Relaxed structures from a DFT study of these cases:
- a full inhibitor layer of butanethiol (bound by BuSH + OH* → C4H9S* + H2O) on amorphous SiO2 with 4.1 OH per nm²
- an inhibitor layer of butanethiol (bound by BuSH + OH* → C4H9S* + H2O) on amorphous SiO2 with 4.1 OH per nm²

They can include metastable forms and reference structures, such as a clean host or a free molecule. Learned potentials proposed many of the starting structures, and made any amorphous part.

A slab (C16H44O56S4Si29), relaxed in r2SCAN+rVV10 with the first 34 atoms held:
149
Lattice="12.0481 0 0 -0.1842 12.0409 0 0 0 30" pbc="T T F"
H 6.495 8.504 6
H 1.397 2.37 6.221
H 5.891 4.253 6.189
H 11.44 11.547 6.235
O 0.269 11.591 6.618
O 0.771 2.226 6.933
O 8.161 3.645 7.092
H 10.633 4.226 7.212
Si 6.606 3.958 7.436
Si 6.571 8.685 7.449
Si 0.771 0.764 7.654
O 7.192 10.182 7.744
H 2.94 4.14 7.884
Si 9.444 3.98 8.027
O 5.941 2.668 8.148
O 7.549 7.546 8.092
O 5.076 8.57 8.086
O 2.237 0.405 8.21
O 6.488 5.182 8.481
O 9.145 0.083 8.704
O 11.695 0.874 8.784
O 9.067 5.368 8.81
O 3.884 10.753 8.875
O 9.703 2.679 8.951
Si 7.654 6.183 8.968
Si 7.948 10.878 9.001
Si 3.326 0.06 9.346
Si 10.2 1.178 9.301
Si 4.285 9.267 9.312
O 8.806 9.659 9.647
O 2.968 8.441 9.835
O 6.863 11.426 10.101
O 5.329 9.28 10.562
O 2.308 11.819 10.685
Si 3.011 4.297 9.33
O 3.026 5.893 9.466
O 4.47 1.161 9.658
Si 5.362 2.512 9.665
O 4.373 3.737 9.991
O 1.787 3.615 10.149
O 7.316 6.448 10.526
Si 2.858 7.023 10.574
O 6.526 2.618 10.798
O 10.338 1.106 10.905
Si 9.196 9.467 11.213
O 1.414 6.797 11.279
O 10.673 10.016 11.485
O 11.712 3.294 11.556
O 4.132 7.039 11.592
Si 1.28 3.328 11.662
O 9.018 7.952 11.735
Si 7.098 11.471 11.717
O 9.016 3.158 11.801
Si 10.441 2.365 11.932
Si 4.97 8.408 11.92
Si 7.578 2.421 12.019
Si 7.671 7.077 11.966
Si 1.992 0.301 12.12
O 7.929 0.85 12.067
O 8.169 10.343 12.08
O 1.947 1.935 12.202
O 0.31 11.828 12.317
O 6.408 7.961 12.506
O 1.696 4.583 12.643
Si 1.178 6.129 12.739
Si 11.413 10.621 12.785
O 5.872 11.259 12.76
O 3.984 9.256 12.881
O 7.962 5.943 13.071
O 11.702 6.144 13.317
O 0.251 9.369 13.307
O 2.73 11.63 13.25
O 10.766 1.824 13.411
O 7.011 2.755 13.503
O 1.925 7.193 13.735
O 10.403 11.274 13.881
Si 3.352 10.301 13.952
Si 1.133 8.501 14.343
H 3.296 2.133 14.424
H 5.47 6.771 14.425
Si 5.963 11.243 14.421
Si 10.288 0.727 14.505
H 5.426 4.998 14.543
O 9.172 4.195 14.594
Si 8.541 5.696 14.56
O 8.749 1.067 14.828
H 1.06 1.646 14.917
Si 7.347 1.896 14.873
Si 11.327 6.499 14.881
O 9.734 6.75 14.949
O 2.258 9.521 14.881
O 6.259 0.701 14.983
S 7.452 9.879 15.002
O 4.507 10.763 14.956
C 5.465 5.927 15.113
H 9.95 4.061 15.163
H 4.593 2.918 15.311
C 3.545 2.621 15.367
H 2.938 3.528 15.44
O 0.055 7.855 15.383
H 3.39 5.908 15.517
H 1.118 12.039 15.544
C 0.988 1.011 15.802
S -0.069 4.836 16.016
S 7.059 5.982 16.044
C 4.312 6.036 16.095
H 4.295 8.185 16.108
O 7.153 2.761 16.209
H 7.252 3.729 16.205
S 11.278 0.983 16.341
H 3.744 0.722 16.369
H 9.887 9.988 16.383
C 3.312 1.707 16.565
C 7.806 10.359 16.74
H 4.351 5.205 16.809
C 4.256 7.367 16.835
H 7.882 11.447 16.797
C 1.836 1.568 16.936
H 2.102 7.404 17.069
H 9.027 8.618 17.063
C 9.128 9.708 17.121
H 1.438 2.552 17.211
H 3.844 2.104 17.435
H 9.656 3.539 17.4
H 6.992 10.026 17.385
H 5.143 7.478 17.465
C 11.753 5.476 17.734
H 9.664 6.014 17.688
C 3.001 7.495 17.685
H 1.725 0.924 17.814
H 0.084 6.498 17.751
H 11.706 9.831 18.067
H 2.956 8.458 18.195
H 0.385 4.861 18.327
C 10.339 5.388 18.283
C 9.785 3.973 18.396
H 2.958 6.709 18.444
C 9.608 10.121 18.506
H 9.668 11.213 18.55
H 7.718 4.565 18.67
H 10.933 8.434 18.818
C 10.975 9.526 18.82
H 10.525 3.339 18.898
C 8.463 3.926 19.149
H 8.059 2.913 19.172
H 10.364 5.843 19.282
H 8.879 9.813 19.263
H 11.343 9.846 19.796
H 8.585 4.269 20.179
